Relaxed structures from a DFT study of an adlayer of CH3C on Al-terminated θ-CuAl2(001)

They can include metastable forms and reference structures, such as a clean host or a free molecule. Learned potentials proposed many of the starting structures, and made any amorphous part.

A slab (Al64C2Cu24H3), relaxed in rev-vdW-DF2 with the first 48 atoms held:
93
Lattice="12.0884 0 0 0 12.0884 0 0 0 25" pbc="T T F"
Al 3.979 0.957 6
Al 10.023 0.957 6
Al 0.957 2.065 6
Al 7.001 2.065 6
Al 5.088 3.979 6
Al 11.132 3.979 6
Al 2.065 5.088 6
Al 8.11 5.088 6
Al 3.979 7.001 6
Al 10.023 7.001 6
Al 0.957 8.11 6
Al 7.001 8.11 6
Al 5.088 10.023 6
Al 11.132 10.023 6
Al 2.065 11.132 6
Al 8.11 11.132 6
Cu 0 0 7.218
Cu 6.044 0 7.218
Cu 3.022 3.022 7.218
Cu 9.066 3.022 7.218
Cu 0 6.044 7.218
Cu 6.044 6.044 7.218
Cu 3.022 9.066 7.218
Cu 9.066 9.066 7.218
Al 2.065 0.957 8.435
Al 8.11 0.957 8.435
Al 5.088 2.065 8.435
Al 11.132 2.065 8.435
Al 0.957 3.979 8.435
Al 7.001 3.979 8.435
Al 3.979 5.088 8.435
Al 10.023 5.088 8.435
Al 2.065 7.001 8.435
Al 8.11 7.001 8.435
Al 5.088 8.11 8.435
Al 11.132 8.11 8.435
Al 0.957 10.023 8.435
Al 7.001 10.023 8.435
Al 3.979 11.132 8.435
Al 10.023 11.132 8.435
Cu 0 0 9.653
Cu 6.044 0 9.653
Cu 3.022 3.022 9.653
Cu 9.066 3.022 9.653
Cu 0 6.044 9.653
Cu 6.044 6.044 9.653
Cu 3.022 9.066 9.653
Cu 9.066 9.066 9.653
Al 3.956 0.933 10.8
Al 9.995 0.929 10.844
Al 0.95 2.072 10.827
Al 7.015 2.062 10.818
Al 5.113 3.97 10.82
Al 11.139 3.972 10.827
Al 2.091 5.113 10.801
Al 8.106 5.088 10.829
Al 10 6.978 10.8
Al 0.948 8.135 10.82
Al 7 8.129 10.782
Al 5.107 10.022 10.782
Al 11.128 10.037 10.818
Al 2.065 11.128 10.829
Al 3.998 7.021 10.88
Al 8.099 11.121 10.874
Cu 3.036 3.012 12.115
Cu 12.078 6.058 12.115
Cu 9.064 9.059 12.079
Cu 6.037 12.086 12.079
Cu 12.071 0.006 12.154
Cu 9.073 3.004 12.153
Cu 6.039 6.098 12.159
Cu 3.076 9.061 12.159
Al 2.124 0.904 13.1
Al 5.116 2.073 13.097
Al 11.222 2.156 13.088
Al 0.982 4.004 13.121
Al 6.958 3.961 13.116
Al 3.942 5.109 13.106
Al 9.971 5.146 13.1
Al 2.086 6.965 13.106
Al 8.127 7.024 13.13
Al 11.139 8.138 13.098
Al 5.416 8.438 13.074
Al 0.939 9.98 13.116
Al 4.002 11.149 13.131
Al 8.025 1.028 13.209
Al 10.094 11.048 13.209
Al 7.319 10.342 13.5
C 8.605 11.627 14.408
C 8.797 11.819 15.913
H 9.56 0.492 16.151
H 7.864 0.051 16.409
H 9.114 10.886 16.41

A slab (Al64C2Cu24H3), relaxed in rev-vdW-DF2 with the first 48 atoms held:
93
Lattice="12.0884 0 0 0 12.0884 0 0 0 25" pbc="T T F"
Al 3.979 0.957 6
Al 10.023 0.957 6
Al 0.957 2.065 6
Al 7.001 2.065 6
Al 5.088 3.979 6
Al 11.132 3.979 6
Al 2.065 5.088 6
Al 8.11 5.088 6
Al 3.979 7.001 6
Al 10.023 7.001 6
Al 0.957 8.11 6
Al 7.001 8.11 6
Al 5.088 10.023 6
Al 11.132 10.023 6
Al 2.065 11.132 6
Al 8.11 11.132 6
Cu 0 0 7.218
Cu 6.044 0 7.218
Cu 3.022 3.022 7.218
Cu 9.066 3.022 7.218
Cu 0 6.044 7.218
Cu 6.044 6.044 7.218
Cu 3.022 9.066 7.218
Cu 9.066 9.066 7.218
Al 2.065 0.957 8.435
Al 8.11 0.957 8.435
Al 5.088 2.065 8.435
Al 11.132 2.065 8.435
Al 0.957 3.979 8.435
Al 7.001 3.979 8.435
Al 3.979 5.088 8.435
Al 10.023 5.088 8.435
Al 2.065 7.001 8.435
Al 8.11 7.001 8.435
Al 5.088 8.11 8.435
Al 11.132 8.11 8.435
Al 0.957 10.023 8.435
Al 7.001 10.023 8.435
Al 3.979 11.132 8.435
Al 10.023 11.132 8.435
Cu 0 0 9.653
Cu 6.044 0 9.653
Cu 3.022 3.022 9.653
Cu 9.066 3.022 9.653
Cu 0 6.044 9.653
Cu 6.044 6.044 9.653
Cu 3.022 9.066 9.653
Cu 9.066 9.066 9.653
Al 10.02 0.927 10.823
Al 3.986 0.952 10.822
Al 0.977 2.082 10.836
Al 6.986 2.055 10.788
Al 5.089 3.978 10.835
Al 11.167 3.963 10.796
Al 2.083 5.104 10.8
Al 8.142 5.097 10.8
Al 3.985 7 10.835
Al 10.019 6.992 10.785
Al 0.935 8.125 10.792
Al 6.971 8.111 10.822
Al 5.087 10.005 10.796
Al 11.134 10.028 10.822
Al 2.089 11.144 10.823
Al 8.093 11.124 10.852
Cu 0.023 0.015 12.138
Cu 3.051 3.039 12.149
Cu 9.129 2.985 12.099
Cu 12.061 6.056 12.088
Cu 3.019 9.034 12.127
Cu 9.047 9.095 12.129
Cu 6.039 12.063 12.133
Cu 6.126 6.01 12.152
Al 8.283 6.939 13.042
Al 2.157 0.893 13.097
Al 8.119 0.941 13.119
Al 5.135 2.083 13.109
Al 11.275 2.174 13.073
Al 7.051 3.844 13.054
Al 10.061 5.037 13.131
Al 1.982 7 13.099
Al 11.136 8.145 13.095
Al 6.837 9.883 13.076
Al 0.917 9.983 13.1
Al 3.987 11.096 13.137
Al 9.992 11.191 13.113
Al 1.019 4.089 13.184
Al 3.854 5.103 13.24
Al 4.947 8.057 13.352
C 5.247 6.23 14.049
C 5.965 5.982 15.364
H 6.376 4.957 15.464
H 6.809 6.678 15.545
H 5.265 6.115 16.208

A slab (Al64C8Cu24H12), relaxed in rev-vdW-DF2 with the first 48 atoms held:
108
Lattice="12.0884 0 0 0 12.0884 0 0 0 25" pbc="T T F"
Al 3.979 0.957 6
Al 10.023 0.957 6
Al 0.957 2.065 6
Al 7.001 2.065 6
Al 5.088 3.979 6
Al 11.132 3.979 6
Al 2.065 5.088 6
Al 8.11 5.088 6
Al 3.979 7.001 6
Al 10.023 7.001 6
Al 0.957 8.11 6
Al 7.001 8.11 6
Al 5.088 10.023 6
Al 11.132 10.023 6
Al 2.065 11.132 6
Al 8.11 11.132 6
Cu 0 0 7.218
Cu 6.044 0 7.218
Cu 3.022 3.022 7.218
Cu 9.066 3.022 7.218
Cu 0 6.044 7.218
Cu 6.044 6.044 7.218
Cu 3.022 9.066 7.218
Cu 9.066 9.066 7.218
Al 2.065 0.957 8.435
Al 8.11 0.957 8.435
Al 5.088 2.065 8.435
Al 11.132 2.065 8.435
Al 0.957 3.979 8.435
Al 7.001 3.979 8.435
Al 3.979 5.088 8.435
Al 10.023 5.088 8.435
Al 2.065 7.001 8.435
Al 8.11 7.001 8.435
Al 5.088 8.11 8.435
Al 11.132 8.11 8.435
Al 0.957 10.023 8.435
Al 7.001 10.023 8.435
Al 3.979 11.132 8.435
Al 10.023 11.132 8.435
Cu 0 0 9.653
Cu 6.044 0 9.653
Cu 3.022 3.022 9.653
Cu 9.066 3.022 9.653
Cu 0 6.044 9.653
Cu 6.044 6.044 9.653
Cu 3.022 9.066 9.653
Cu 9.066 9.066 9.653
Al 3.917 0.919 10.793
Al 10.033 0.98 10.834
Al 6.988 2.097 10.826
Al 11.194 3.942 10.793
Al 5.077 4.003 10.834
Al 8.122 5.119 10.826
Al 3.917 6.964 10.793
Al 10.033 7.025 10.834
Al 6.988 8.141 10.826
Al 5.077 10.047 10.834
Al 11.194 9.986 10.793
Al 8.122 11.163 10.826
Al 1.024 2.001 10.902
Al 1.998 5.024 10.902
Al 1.024 8.046 10.902
Al 1.998 11.068 10.902
Cu 5.999 0.042 12.138
Cu 3.032 3.016 12.105
Cu 9.112 3.064 12.138
Cu 12.079 6.038 12.105
Cu 5.999 6.086 12.138
Cu 3.032 9.06 12.105
Cu 9.111 9.108 12.138
Cu 12.079 12.082 12.105
Al 8.11 0.982 13.126
Al 5.128 2.174 13.081
Al 11.233 2.216 13.078
Al 7.001 4.005 13.127
Al 3.878 5.239 13.078
Al 9.982 5.196 13.081
Al 8.11 7.027 13.127
Al 5.128 8.218 13.081
Al 11.233 8.261 13.079
Al 7 10.049 13.127
Al 9.982 11.24 13.081
Al 3.878 11.283 13.078
Al 1.758 1.383 13.651
Al 1.264 4.405 13.652
Al 1.757 7.427 13.652
Al 1.265 10.45 13.652
C 0.494 2.739 14.44
C 2.528 5.762 14.44
C 0.494 8.784 14.44
C 2.529 11.806 14.44
C 0.119 2.74 15.932
C 2.904 5.763 15.932
C 0.119 8.786 15.932
C 2.904 11.807 15.932
H 3.696 0.451 16.172
H 11.408 3.465 16.171
H 3.702 6.488 16.171
H 11.417 9.52 16.173
H 11.848 1.753 16.275
H 3.263 4.776 16.275
H 11.837 7.803 16.274
H 3.272 10.823 16.273
H 0.979 3 16.574
H 2.043 6.023 16.574
H 0.983 9.035 16.574
H 2.042 12.059 16.574

A slab (Al64C8Cu24H12), relaxed in rev-vdW-DF2 with the first 48 atoms held:
108
Lattice="12.0884 0 0 0 12.0884 0 0 0 25" pbc="T T F"
Al 3.979 0.957 6
Al 10.023 0.957 6
Al 0.957 2.065 6
Al 7.001 2.065 6
Al 5.088 3.979 6
Al 11.132 3.979 6
Al 2.065 5.088 6
Al 8.11 5.088 6
Al 3.979 7.001 6
Al 10.023 7.001 6
Al 0.957 8.11 6
Al 7.001 8.11 6
Al 5.088 10.023 6
Al 11.132 10.023 6
Al 2.065 11.132 6
Al 8.11 11.132 6
Cu 0 0 7.218
Cu 6.044 0 7.218
Cu 3.022 3.022 7.218
Cu 9.066 3.022 7.218
Cu 0 6.044 7.218
Cu 6.044 6.044 7.218
Cu 3.022 9.066 7.218
Cu 9.066 9.066 7.218
Al 2.065 0.957 8.435
Al 8.11 0.957 8.435
Al 5.088 2.065 8.435
Al 11.132 2.065 8.435
Al 0.957 3.979 8.435
Al 7.001 3.979 8.435
Al 3.979 5.088 8.435
Al 10.023 5.088 8.435
Al 2.065 7.001 8.435
Al 8.11 7.001 8.435
Al 5.088 8.11 8.435
Al 11.132 8.11 8.435
Al 0.957 10.023 8.435
Al 7.001 10.023 8.435
Al 3.979 11.132 8.435
Al 10.023 11.132 8.435
Cu 0 0 9.653
Cu 6.044 0 9.653
Cu 3.022 3.022 9.653
Cu 9.066 3.022 9.653
Cu 0 6.044 9.653
Cu 6.044 6.044 9.653
Cu 3.022 9.066 9.653
Cu 9.066 9.066 9.653
Al 3.918 0.929 10.819
Al 9.962 0.929 10.819
Al 0.978 2.051 10.827
Al 7.022 2.051 10.827
Al 2.063 5.119 10.794
Al 8.107 5.119 10.794
Al 3.973 7.022 10.779
Al 10.017 7.022 10.779
Al 5.119 10.012 10.803
Al 11.163 10.012 10.803
Al 5.1 3.986 10.867
Al 11.144 3.986 10.867
Al 0.986 8.102 10.868
Al 7.03 8.102 10.868
Al 1.993 11.085 10.914
Al 8.037 11.085 10.914
Cu 5.991 6.079 12.128
Cu 12.035 6.079 12.128
Cu 3.068 9.091 12.089
Cu 9.112 9.091 12.089
Cu 6.003 12.073 12.118
Cu 12.048 12.073 12.118
Cu 3.054 3.093 12.161
Cu 9.098 3.093 12.161
Al 5.17 2.147 13.068
Al 11.214 2.147 13.068
Al 3.656 5.483 13.071
Al 9.7 5.483 13.071
Al 5.127 8.241 13.129
Al 11.171 8.241 13.129
Al 3.959 11.206 13.119
Al 10.004 11.206 13.119
Al 0.971 4.049 13.157
Al 7.015 4.049 13.157
Al 1.888 1.183 13.297
Al 7.932 1.183 13.297
Al 1.754 7.423 13.524
Al 7.798 7.423 13.524
Al 1.299 10.387 13.631
Al 7.343 10.387 13.631
C 0.509 8.729 14.438
C 6.553 8.728 14.438
C 2.548 11.771 14.412
C 8.592 11.771 14.412
C 0.201 8.749 15.944
C 6.245 8.749 15.944
C 2.869 11.911 15.904
C 8.914 11.911 15.904
H 3.632 0.596 16.107
H 9.676 0.596 16.107
H 5.481 9.503 16.21
H 11.525 9.503 16.21
H 5.868 7.776 16.307
H 11.913 7.776 16.307
H 3.254 10.969 16.335
H 9.298 10.969 16.335
H 1.977 0.096 16.495
H 8.022 0.096 16.495
H 1.095 8.985 16.547
H 7.139 8.984 16.547

A slab (Al64C8Cu24H12), relaxed in rev-vdW-DF2 with the first 48 atoms held:
108
Lattice="12.0884 0 0 0 12.0884 0 0 0 25" pbc="T T F"
Al 3.979 0.957 6
Al 10.023 0.957 6
Al 0.957 2.065 6
Al 7.001 2.065 6
Al 5.088 3.979 6
Al 11.132 3.979 6
Al 2.065 5.088 6
Al 8.11 5.088 6
Al 3.979 7.001 6
Al 10.023 7.001 6
Al 0.957 8.11 6
Al 7.001 8.11 6
Al 5.088 10.023 6
Al 11.132 10.023 6
Al 2.065 11.132 6
Al 8.11 11.132 6
Cu 0 0 7.218
Cu 6.044 0 7.218
Cu 3.022 3.022 7.218
Cu 9.066 3.022 7.218
Cu 0 6.044 7.218
Cu 6.044 6.044 7.218
Cu 3.022 9.066 7.218
Cu 9.066 9.066 7.218
Al 2.065 0.957 8.435
Al 8.11 0.957 8.435
Al 5.088 2.065 8.435
Al 11.132 2.065 8.435
Al 0.957 3.979 8.435
Al 7.001 3.979 8.435
Al 3.979 5.088 8.435
Al 10.023 5.088 8.435
Al 2.065 7.001 8.435
Al 8.11 7.001 8.435
Al 5.088 8.11 8.435
Al 11.132 8.11 8.435
Al 0.957 10.023 8.435
Al 7.001 10.023 8.435
Al 3.979 11.132 8.435
Al 10.023 11.132 8.435
Cu 0 0 9.653
Cu 6.044 0 9.653
Cu 3.022 3.022 9.653
Cu 9.066 3.022 9.653
Cu 0 6.044 9.653
Cu 6.044 6.044 9.653
Cu 3.022 9.066 9.653
Cu 9.066 9.066 9.653
Al 3.96 0.953 10.815
Al 10.018 0.985 10.781
Al 5.122 3.951 10.799
Al 11.184 3.958 10.826
Al 2.029 5.054 10.839
Al 3.939 6.971 10.795
Al 0.959 8.128 10.786
Al 7.035 8.088 10.838
Al 5.118 10.012 10.831
Al 11.132 10.039 10.807
Al 8.113 11.158 10.795
Al 1.006 2.015 10.926
Al 7.051 2.048 10.867
Al 8.064 5.074 10.903
Al 10.009 7.024 10.886
Al 2.03 11.14 10.864
Cu 6.039 0.022 12.134
Cu 12.005 0.003 12.093
Cu 9.115 3.082 12.068
Cu 6.009 6.008 12.121
Cu 3.043 9.113 12.098
Cu 3.045 2.982 12.152
Cu 12.068 6.112 12.166
Cu 9.135 9.129 12.185
Al 5.208 2.237 13.082
Al 3.883 5.149 13.087
Al 9.996 5.2 13.098
Al 5.109 8.148 13.08
Al 11.472 8.488 13.081
Al 6.993 10.032 13.142
Al 3.886 11.336 13.086
Al 9.716 11.445 13.079
Al 0.96 4.051 13.187
Al 2.074 7.071 13.155
Al 10.936 1.972 13.278
Al 7.915 7.227 13.308
Al 7.882 1.403 13.518
Al 1.256 10.413 13.518
Al 1.598 1.256 13.653
Al 7.377 4.35 13.651
C 0.337 2.626 14.43
C 6.609 2.676 14.432
C 8.607 5.746 14.423
C 2.478 11.729 14.443
C 6.26 2.655 15.928
C 0.166 2.899 15.929
C 8.953 5.902 15.907
C 2.827 11.737 15.937
H 11.504 3.683 16.137
H 9.718 6.678 16.086
H 3.564 0.43 16.195
H 5.475 3.386 16.192
H 5.892 1.665 16.256
H 9.345 4.965 16.343
H 3.257 10.776 16.271
H 1.108 3.232 16.399
H 11.93 1.998 16.477
H 8.071 6.182 16.508
H 7.134 2.889 16.559
H 1.941 11.921 16.569

A slab (Al64C8Cu24H12), relaxed in rev-vdW-DF2 with the first 48 atoms held:
108
Lattice="12.0884 0 0 0 12.0884 0 0 0 25" pbc="T T F"
Al 3.979 0.957 6
Al 10.023 0.957 6
Al 0.957 2.065 6
Al 7.001 2.065 6
Al 5.088 3.979 6
Al 11.132 3.979 6
Al 2.065 5.088 6
Al 8.11 5.088 6
Al 3.979 7.001 6
Al 10.023 7.001 6
Al 0.957 8.11 6
Al 7.001 8.11 6
Al 5.088 10.023 6
Al 11.132 10.023 6
Al 2.065 11.132 6
Al 8.11 11.132 6
Cu 0 0 7.218
Cu 6.044 0 7.218
Cu 3.022 3.022 7.218
Cu 9.066 3.022 7.218
Cu 0 6.044 7.218
Cu 6.044 6.044 7.218
Cu 3.022 9.066 7.218
Cu 9.066 9.066 7.218
Al 2.065 0.957 8.435
Al 8.11 0.957 8.435
Al 5.088 2.065 8.435
Al 11.132 2.065 8.435
Al 0.957 3.979 8.435
Al 7.001 3.979 8.435
Al 3.979 5.088 8.435
Al 10.023 5.088 8.435
Al 2.065 7.001 8.435
Al 8.11 7.001 8.435
Al 5.088 8.11 8.435
Al 11.132 8.11 8.435
Al 0.957 10.023 8.435
Al 7.001 10.023 8.435
Al 3.979 11.132 8.435
Al 10.023 11.132 8.435
Cu 0 0 9.653
Cu 6.044 0 9.653
Cu 3.022 3.022 9.653
Cu 9.066 3.022 9.653
Cu 0 6.044 9.653
Cu 6.044 6.044 9.653
Cu 3.022 9.066 9.653
Cu 9.066 9.066 9.653
Al 10.027 0.959 10.838
Al 0.999 2.052 10.81
Al 7.003 2.106 10.791
Al 5.086 4.005 10.797
Al 11.167 3.982 10.778
Al 3.931 6.966 10.789
Al 9.997 6.981 10.838
Al 7.008 8.119 10.83
Al 5.088 10.042 10.818
Al 11.175 10.008 10.816
Al 8.102 11.145 10.825
Al 3.932 0.927 10.859
Al 2.023 5.055 10.867
Al 8.097 5.069 10.882
Al 1.018 8.067 10.892
Al 2.003 11.067 10.94
Cu 6.011 0.099 12.146
Cu 3.079 3.03 12.133
Cu 9.166 3.027 12.095
Cu 6.013 6.053 12.118
Cu 12.051 6.081 12.086
Cu 3.045 9.026 12.107
Cu 12.077 0.029 12.151
Cu 9.097 9.07 12.163
Al 11.44 2.346 13.067
Al 5.394 2.436 13.071
Al 3.905 5.234 13.103
Al 8.117 7.012 13.148
Al 5.15 8.179 13.086
Al 11.246 8.291 13.067
Al 6.983 10.073 13.143
Al 9.927 11.255 13.082
Al 8.089 1.053 13.16
Al 4.036 11.116 13.17
Al 1.994 1.134 13.277
Al 10.224 4.973 13.302
Al 7.403 4.252 13.517
Al 1.237 4.391 13.517
Al 1.735 7.382 13.647
Al 1.345 10.38 13.668
C 8.672 5.563 14.412
C 2.488 5.694 14.428
C 2.625 11.733 14.433
C 0.503 8.757 14.452
C 2.81 5.677 15.93
C 8.763 5.843 15.914
C 0.107 8.764 15.938
C 2.928 11.925 15.922
H 3.707 0.599 16.101
H 3.575 6.424 16.208
H 9.499 6.63 16.155
H 11.418 9.515 16.169
H 3.192 4.696 16.264
H 7.795 6.176 16.329
H 11.797 7.788 16.27
H 3.28 10.993 16.397
H 2.035 0.16 16.486
H 9.06 4.947 16.485
H 1.92 5.894 16.546
H 0.965 8.99 16.594

A slab (Al64C12Cu24H18), relaxed in rev-vdW-DF2 with the first 48 atoms held:
118
Lattice="12.0884 0 0 0 12.0884 0 0 0 25" pbc="T T F"
Al 3.979 0.957 6
Al 10.023 0.957 6
Al 0.957 2.065 6
Al 7.001 2.065 6
Al 5.088 3.979 6
Al 11.132 3.979 6
Al 2.065 5.088 6
Al 8.11 5.088 6
Al 3.979 7.001 6
Al 10.023 7.001 6
Al 0.957 8.11 6
Al 7.001 8.11 6
Al 5.088 10.023 6
Al 11.132 10.023 6
Al 2.065 11.132 6
Al 8.11 11.132 6
Cu 0 0 7.218
Cu 6.044 0 7.218
Cu 3.022 3.022 7.218
Cu 9.066 3.022 7.218
Cu 0 6.044 7.218
Cu 6.044 6.044 7.218
Cu 3.022 9.066 7.218
Cu 9.066 9.066 7.218
Al 2.065 0.957 8.435
Al 8.11 0.957 8.435
Al 5.088 2.065 8.435
Al 11.132 2.065 8.435
Al 0.957 3.979 8.435
Al 7.001 3.979 8.435
Al 3.979 5.088 8.435
Al 10.023 5.088 8.435
Al 2.065 7.001 8.435
Al 8.11 7.001 8.435
Al 5.088 8.11 8.435
Al 11.132 8.11 8.435
Al 0.957 10.023 8.435
Al 7.001 10.023 8.435
Al 3.979 11.132 8.435
Al 10.023 11.132 8.435
Cu 0 0 9.653
Cu 6.044 0 9.653
Cu 3.022 3.022 9.653
Cu 9.066 3.022 9.653
Cu 0 6.044 9.653
Cu 6.044 6.044 9.653
Cu 3.022 9.066 9.653
Cu 9.066 9.066 9.653
Al 3.931 0.929 10.794
Al 10.024 0.988 10.783
Al 5.108 3.977 10.806
Al 11.191 3.952 10.791
Al 3.915 6.959 10.779
Al 9.988 7.009 10.84
Al 7.027 8.097 10.835
Al 5.106 10.024 10.823
Al 11.163 10.017 10.82
Al 8.114 11.169 10.801
Al 1.027 2.003 10.914
Al 7.041 2.073 10.864
Al 1.979 5.011 10.908
Al 8.054 5.073 10.913
Al 1.024 8.062 10.896
Al 1.985 11.085 10.917
Cu 12.02 0.006 12.127
Cu 6.015 0.059 12.117
Cu 3.067 3.018 12.119
Cu 9.135 3.09 12.083
Cu 5.993 6.038 12.131
Cu 12.056 6.071 12.105
Cu 3.053 9.086 12.11
Cu 9.116 9.163 12.169
Al 11.177 2.205 13.115
Al 5.195 2.272 13.087
Al 10.025 5.216 13.116
Al 3.862 5.257 13.067
Al 5.136 8.201 13.068
Al 11.256 8.328 13.063
Al 6.997 10.095 13.149
Al 3.889 11.346 13.078
Al 9.725 11.526 13.081
Al 7.928 7.253 13.303
Al 7.856 1.402 13.522
Al 7.389 4.364 13.65
Al 1.732 1.411 13.655
Al 1.234 4.438 13.652
Al 1.764 7.464 13.661
Al 1.284 10.483 13.663
C 6.606 2.699 14.433
C 0.466 2.768 14.439
C 2.514 5.783 14.431
C 8.612 5.767 14.418
C 0.509 8.822 14.443
C 2.533 11.849 14.444
C 6.269 2.694 15.932
C 0.112 2.778 15.938
C 2.909 5.777 15.918
C 8.936 5.923 15.908
C 0.113 8.832 15.929
C 2.912 11.872 15.935
H 3.717 6.494 16.149
H 9.673 6.722 16.103
H 11.384 9.543 16.148
H 3.682 0.542 16.167
H 5.499 3.44 16.197
H 11.406 3.506 16.183
H 5.888 1.713 16.271
H 11.843 1.795 16.292
H 3.266 4.785 16.254
H 9.353 4.996 16.342
H 11.858 7.841 16.279
H 3.313 10.902 16.282
H 8.038 6.17 16.501
H 2.045 0.012 16.578
H 7.152 2.918 16.555
H 0.98 3.041 16.567
H 2.061 6.04 16.574
H 0.958 9.116 16.58

A slab (Al64C12Cu24H18), relaxed in rev-vdW-DF2 with the first 48 atoms held:
118
Lattice="12.0884 0 0 0 12.0884 0 0 0 25" pbc="T T F"
Al 3.979 0.957 6
Al 10.023 0.957 6
Al 0.957 2.065 6
Al 7.001 2.065 6
Al 5.088 3.979 6
Al 11.132 3.979 6
Al 2.065 5.088 6
Al 8.11 5.088 6
Al 3.979 7.001 6
Al 10.023 7.001 6
Al 0.957 8.11 6
Al 7.001 8.11 6
Al 5.088 10.023 6
Al 11.132 10.023 6
Al 2.065 11.132 6
Al 8.11 11.132 6
Cu 0 0 7.218
Cu 6.044 0 7.218
Cu 3.022 3.022 7.218
Cu 9.066 3.022 7.218
Cu 0 6.044 7.218
Cu 6.044 6.044 7.218
Cu 3.022 9.066 7.218
Cu 9.066 9.066 7.218
Al 2.065 0.957 8.435
Al 8.11 0.957 8.435
Al 5.088 2.065 8.435
Al 11.132 2.065 8.435
Al 0.957 3.979 8.435
Al 7.001 3.979 8.435
Al 3.979 5.088 8.435
Al 10.023 5.088 8.435
Al 2.065 7.001 8.435
Al 8.11 7.001 8.435
Al 5.088 8.11 8.435
Al 11.132 8.11 8.435
Al 0.957 10.023 8.435
Al 7.001 10.023 8.435
Al 3.979 11.132 8.435
Al 10.023 11.132 8.435
Cu 0 0 9.653
Cu 6.044 0 9.653
Cu 3.022 3.022 9.653
Cu 9.066 3.022 9.653
Cu 0 6.044 9.653
Cu 6.044 6.044 9.653
Cu 3.022 9.066 9.653
Cu 9.066 9.066 9.653
Al 3.917 0.916 10.825
Al 10.007 0.95 10.81
Al 0.977 2.063 10.806
Al 5.122 3.985 10.816
Al 11.142 3.99 10.782
Al 3.963 6.995 10.81
Al 9.961 6.96 10.825
Al 7.021 8.107 10.806
Al 5.098 10.034 10.782
Al 11.166 10.028 10.816
Al 7.076 2.049 10.9
Al 8.047 5.017 10.949
Al 2.017 5.074 10.861
Al 1.032 8.093 10.9
Al 2.003 11.061 10.949
Al 8.061 11.118 10.861
Cu 5.991 0.078 12.076
Cu 9.149 2.987 12.13
Cu 3.047 3.055 12.12
Cu 12.036 6.122 12.076
Cu 3.105 9.031 12.13
Cu 9.091 9.1 12.12
Cu 12.059 0.047 12.161
Cu 6.015 6.092 12.161
Al 5.181 2.298 13.067
Al 11.437 2.365 13.084
Al 3.861 5.3 13.072
Al 11.225 8.342 13.067
Al 5.394 8.409 13.084
Al 9.905 11.345 13.071
Al 2.049 1.086 13.221
Al 8.094 7.129 13.22
Al 10.185 5.031 13.251
Al 4.141 11.075 13.251
Al 1.194 4.423 13.52
Al 7.237 10.467 13.52
Al 7.745 1.351 13.654
Al 7.441 4.324 13.664
Al 1.701 7.396 13.654
Al 1.396 10.369 13.663
C 2.456 5.71 14.426
C 8.715 5.678 14.431
C 2.67 11.722 14.431
C 8.5 11.754 14.426
C 6.536 2.742 14.453
C 0.492 8.787 14.453
C 6.153 2.777 15.941
C 2.809 5.697 15.92
C 8.919 5.929 15.93
C 0.11 8.823 15.941
C 8.854 11.74 15.92
C 2.873 11.969 15.93
H 3.625 0.664 16.136
H 9.67 6.714 16.132
H 9.641 0.383 16.177
H 5.396 3.549 16.169
H 3.596 6.429 16.176
H 11.436 9.591 16.167
H 5.737 1.815 16.292
H 3.175 4.71 16.255
H 11.786 7.86 16.293
H 9.222 10.752 16.253
H 1.94 0.204 16.425
H 7.987 6.251 16.425
H 9.26 5.022 16.459
H 3.211 11.06 16.458
H 7.023 2.993 16.586
H 1.937 5.939 16.553
H 0.978 9.044 16.586
H 7.982 11.979 16.554
